Relaxed surfaces of Y2CrO5 (Pnma)

Miller indices refer to the conventional cell with roughly a = 10.3 Å, b = 3.7 Å, c = 11.1 Å. A slab's termination, or an adsorbate's site, needn't be the most stable one. Unless it was free, the lattice is the bulk crystal's, which may come from another functional.

A (210) slab (16 Cr, 80 O and 32 Y atoms), relaxed in r2SCAN:
128
Lattice="10.8965 0 0 0 12.6671 0 0 0 26.2313" pbc="T T F"
O 2.839 1.593 7.632
O 2.609 7.926 7.632
O 6.76 1.512 7.76
O 9.585 7.846 7.76
O 10.567 1.339 7.868
O 5.778 7.672 7.868
O 7.224 4.593 7.974
O 1.131 4.781 8.041
O 9.12 10.926 7.975
O 4.317 11.115 8.041
Cr 1.335 0.996 8.38
Cr 4.113 7.329 8.38
Y 4.865 0.572 8.533
Y 0.583 6.905 8.533
Y 8.489 0.34 8.632
Y 2.965 3.713 8.575
Y 7.856 6.673 8.632
Y 2.483 10.046 8.575
Cr 6.818 3.131 8.752
Y 10.356 3.553 8.802
Cr 9.527 9.464 8.752
Y 5.989 9.887 8.802
O 5.008 2.836 9.113
O 0.44 9.169 9.113
O 3.771 5.859 9.239
O 1.678 12.193 9.239
O 8.442 2.49 9.377
O 7.903 8.824 9.377
O 9.731 5.691 9.477
O 6.614 12.025 9.476
O 1.336 2.386 9.565
O 4.112 8.72 9.565
O 6.778 3.895 10.677
O 9.567 10.229 10.677
O 4.311 0.655 10.787
O 2.926 3.853 10.793
O 1.137 6.989 10.787
O 2.522 10.187 10.793
O 9.17 0.452 10.87
O 7.175 6.785 10.87
O 10.51 3.537 11.034
O 5.835 9.87 11.034
Cr 1.352 3.175 11.402
Cr 4.096 9.509 11.401
Y 4.911 2.84 11.473
Y 3.04 6.02 11.5
Y 0.537 9.173 11.473
Y 2.408 12.354 11.5
Y 8.446 2.578 11.649
Y 7.898 8.912 11.648
Y 10.307 5.785 11.71
Y 6.037 12.118 11.71
Cr 6.805 5.415 11.852
Cr 9.54 11.748 11.852
O 5.053 5.057 12.182
O 0.394 11.391 12.182
O 1.687 1.787 12.343
O 3.76 8.121 12.342
O 6.581 1.617 12.422
O 8.373 4.724 12.447
O 9.763 7.951 12.422
O 7.972 11.057 12.447
O 1.327 4.675 12.538
O 4.121 11.008 12.538
O 6.775 6.182 13.693
O 9.57 12.516 13.693
O 4.315 2.906 13.809
O 2.925 6.133 13.784
O 1.133 9.24 13.809
O 2.523 12.467 13.784
O 9.209 2.736 13.889
O 7.136 9.07 13.889
O 10.502 5.8 14.05
O 5.843 12.133 14.05
Cr 1.357 5.442 14.379
Cr 4.091 11.776 14.379
Y 4.859 5.072 14.521
Y 0.589 11.406 14.521
Y 2.45 1.945 14.583
Y 2.998 8.278 14.583
Y 8.489 4.837 14.732
Y 7.856 11.17 14.732
Cr 9.544 1.348 14.83
Y 5.985 1.683 14.758
Cr 6.801 7.681 14.83
Y 10.36 8.017 14.758
O 0.386 0.986 15.198
O 5.062 7.32 15.198
O 7.97 0.67 15.439
O 6.586 3.868 15.445
O 1.727 4.072 15.361
O 8.374 7.004 15.438
O 9.759 10.202 15.445
O 3.721 10.405 15.361
O 4.119 0.628 15.555
O 1.329 6.962 15.554
O 9.56 2.137 16.666
O 6.784 8.471 16.666
O 4.283 5.166 16.755
O 1.165 11.499 16.755
O 2.455 2.033 16.854
O 2.993 8.367 16.854
O 9.219 4.998 16.992
O 7.126 11.331 16.992
O 5.888 1.688 17.118
O 10.456 8.021 17.118
Y 0.54 0.97 17.429
Y 4.908 7.304 17.429
Cr 4.078 1.393 17.479
Cr 1.37 7.726 17.479
Y 2.408 4.183 17.599
Y 3.041 10.517 17.599
Y 7.932 0.811 17.656
Y 6.031 3.952 17.698
Y 8.413 7.144 17.656
Y 10.314 10.285 17.698
Cr 9.561 3.528 17.852
Cr 6.784 9.861 17.852
O 6.58 6.076 18.191
O 9.765 12.409 18.191
O 1.776 6.264 18.257
O 3.672 12.598 18.257
O 0.33 3.185 18.363
O 5.118 9.518 18.363
O 4.136 3.011 18.472
O 1.312 9.344 18.472
O 8.057 2.931 18.6
O 8.287 9.264 18.6

A (110) slab (12 Cr, 60 O and 24 Y atoms), relaxed in r2SCAN:
96
Lattice="10.8389 0 0 0 10.8965 0 0 0 25.9964" pbc="T T F"
O 6.896 7.047 7.825
O 6.942 1.141 7.866
Y 8.123 2.974 8.245
O 9.027 5.063 8.314
O 3.846 2.614 8.411
Cr 8.456 6.771 8.412
O 9.354 8.334 8.398
Y 8.327 10.367 8.371
O 3.963 9.621 8.537
O 9.599 1.336 8.636
O 4.133 5.759 8.608
Y 5.093 0.615 9.006
Cr 4.633 4.096 8.992
Y 5.259 7.876 9.062
O 6.286 3.714 9.417
O 1.089 9.293 9.634
O 6.528 9.747 9.555
O 0.956 4.287 9.765
Y 2.082 2.454 9.934
Cr 2.716 9.576 9.969
Y 2.342 5.949 10.118
O 3.135 0.47 10.236
O 8.575 6.748 10.247
O 8.669 2.956 10.334
O 3.442 7.91 10.371
O 9.033 10.492 10.439
Cr 9.528 1.353 10.548
O 3.673 4.074 10.534
Y 9.877 4.89 10.69
Y 10.134 8.456 10.688
O 5.679 1.141 11.198
O 0.238 1.678 11.209
O 5.848 7.177 11.224
O 0.412 6.615 11.279
Y 6.789 3.039 11.648
Y 7.094 10.325 11.751
Cr 7.409 6.803 11.872
O 7.874 5.059 12.017
O 2.546 9.593 12.002
O 2.573 2.518 12.119
O 8.286 8.363 12.135
O 8.397 1.337 12.219
O 2.956 5.831 12.249
Y 3.789 0.573 12.487
Cr 3.394 4.084 12.536
Y 4.071 7.892 12.586
O 10.615 9.178 12.933
O 10.391 4.323 12.964
O 5.207 9.771 13.032
O 4.982 3.73 13.063
Y 0.688 2.444 13.411
Y 0.97 6.022 13.509
Cr 1.365 9.532 13.46
O 1.803 0.383 13.747
O 7.201 6.785 13.777
O 7.312 2.914 13.861
O 2.186 7.966 13.877
O 2.212 4.145 13.994
O 7.723 10.507 13.98
Cr 8.189 1.355 14.124
Y 8.504 4.877 14.246
Y 8.808 8.488 14.348
O 4.347 1.167 14.717
O 9.749 1.729 14.773
O 9.918 6.59 14.798
O 4.521 7.126 14.787
Y 5.464 3.008 15.309
Y 5.72 10.338 15.306
Cr 6.069 6.801 15.449
O 1.086 9.522 15.463
O 1.316 2.461 15.625
O 6.564 5.044 15.557
O 7.023 1.3 15.75
O 6.929 8.404 15.662
O 1.624 5.918 15.761
Y 2.417 0.501 15.878
Cr 2.042 4.128 16.028
Y 2.676 7.902 16.062
O 3.803 9.736 16.232
O 3.669 3.844 16.362
O 9.07 4.299 16.442
O 9.312 9.162 16.579
Y 10.339 2.428 16.935
Y 10.504 6.063 16.99
Cr 0.125 9.544 17.005
O 0.626 0.31 17.388
O 5.998 6.784 17.361
O 0.796 4.172 17.459
Cr 7.142 1.323 17.584
O 6.244 2.886 17.599
Y 7.27 4.919 17.625
O 0.913 8.062 17.585
O 6.571 10.512 17.683
Y 7.474 8.423 17.751
O 8.656 6.589 18.131
O 8.701 1.599 18.172

A (010) slab (12 Cr, 60 O and 24 Y atoms), relaxed in r2SCAN:
96
Lattice="10.1566 0 0 0 10.8965 0 0 0 26.6543" pbc="T T F"
O 7.493 2.89 7.583
O 7.943 10.541 7.633
O 10.086 1.807 7.744
O 7.469 6.716 7.71
Cr 8.448 1.38 7.849
Y 8.901 8.394 7.847
Y 8.728 4.876 7.897
O 0.019 6.582 7.884
O 2.588 8.081 9.403
O 2.233 0.337 9.457
Y 1.18 2.411 9.528
O 2.667 4.126 9.473
Y 1.409 6.052 9.542
Cr 6.825 6.747 9.511
O 7.921 1.352 9.602
Y 6.257 2.973 9.599
O 10.032 4.294 9.607
O 7.357 4.975 9.583
O 7.633 8.418 9.587
O 10.155 9.208 9.579
O 5.184 6.945 9.749
Cr 1.702 9.57 9.732
Y 6.577 10.412 9.683
O 5.155 1.151 9.82
Cr 3.279 4.106 11.273
Y 3.69 0.573 11.387
O 10.079 1.727 11.423
O 2.421 2.497 11.41
O 4.967 3.762 11.4
O 2.774 5.86 11.397
O 0.106 6.59 11.423
O 7.4 6.75 11.444
Y 3.935 7.864 11.357
O 7.484 2.922 11.473
Y 8.755 4.876 11.477
Y 9.016 8.45 11.466
O 2.266 9.575 11.454
O 5.181 9.73 11.457
O 7.88 10.518 11.481
Cr 8.405 1.365 11.561
O 2.292 0.399 13.314
O 5.008 1.134 13.34
Y 1.126 2.417 13.309
Y 6.204 3.031 13.345
O 2.83 4.12 13.284
O 10.086 4.314 13.314
O 7.37 5.049 13.34
Y 1.428 6.018 13.287
Cr 6.855 6.789 13.27
O 5.172 7.147 13.305
O 2.671 7.975 13.31
O 7.75 8.37 13.344
O 0.094 9.198 13.349
O 7.908 1.328 13.37
Cr 1.776 9.556 13.384
Y 6.506 10.327 13.367
Cr 3.327 4.083 15.093
Y 3.677 0.573 15.177
O 2.406 2.526 15.181
O 7.499 2.951 15.244
O 5.001 3.721 15.231
O 2.802 5.826 15.173
O 0.103 6.615 15.197
O 7.345 6.77 15.2
Y 3.937 7.895 15.188
O 2.322 9.595 15.21
O 5.184 9.755 15.231
O 10.045 1.686 15.253
Y 8.768 4.875 15.267
Y 9.013 8.481 15.297
O 7.852 10.485 15.257
Cr 8.357 1.343 15.381
O 0.076 4.297 16.834
Cr 6.781 6.774 16.922
O 0.106 9.4 16.905
O 4.953 1.154 17.047
Y 1.499 5.933 16.971
O 2.278 0.473 17.071
Y 1.178 2.475 17.055
Y 6.258 3.038 17.126
O 2.842 4.096 17.052
O 5.077 7.137 17.075
O 2.554 7.927 17.067
Cr 1.746 9.597 17.143
Y 6.487 10.293 17.112
O 7.745 1.322 17.181
O 7.311 5.111 17.196
O 7.666 8.264 17.251
Y 3.649 0.573 18.757
Cr 3.369 4.068 18.805
Y 3.822 7.951 18.807
O 5.097 9.762 18.77
O 5.008 3.641 18.91
O 2.391 9.628 18.944
O 2.865 5.803 19.021
O 2.414 2.558 19.071
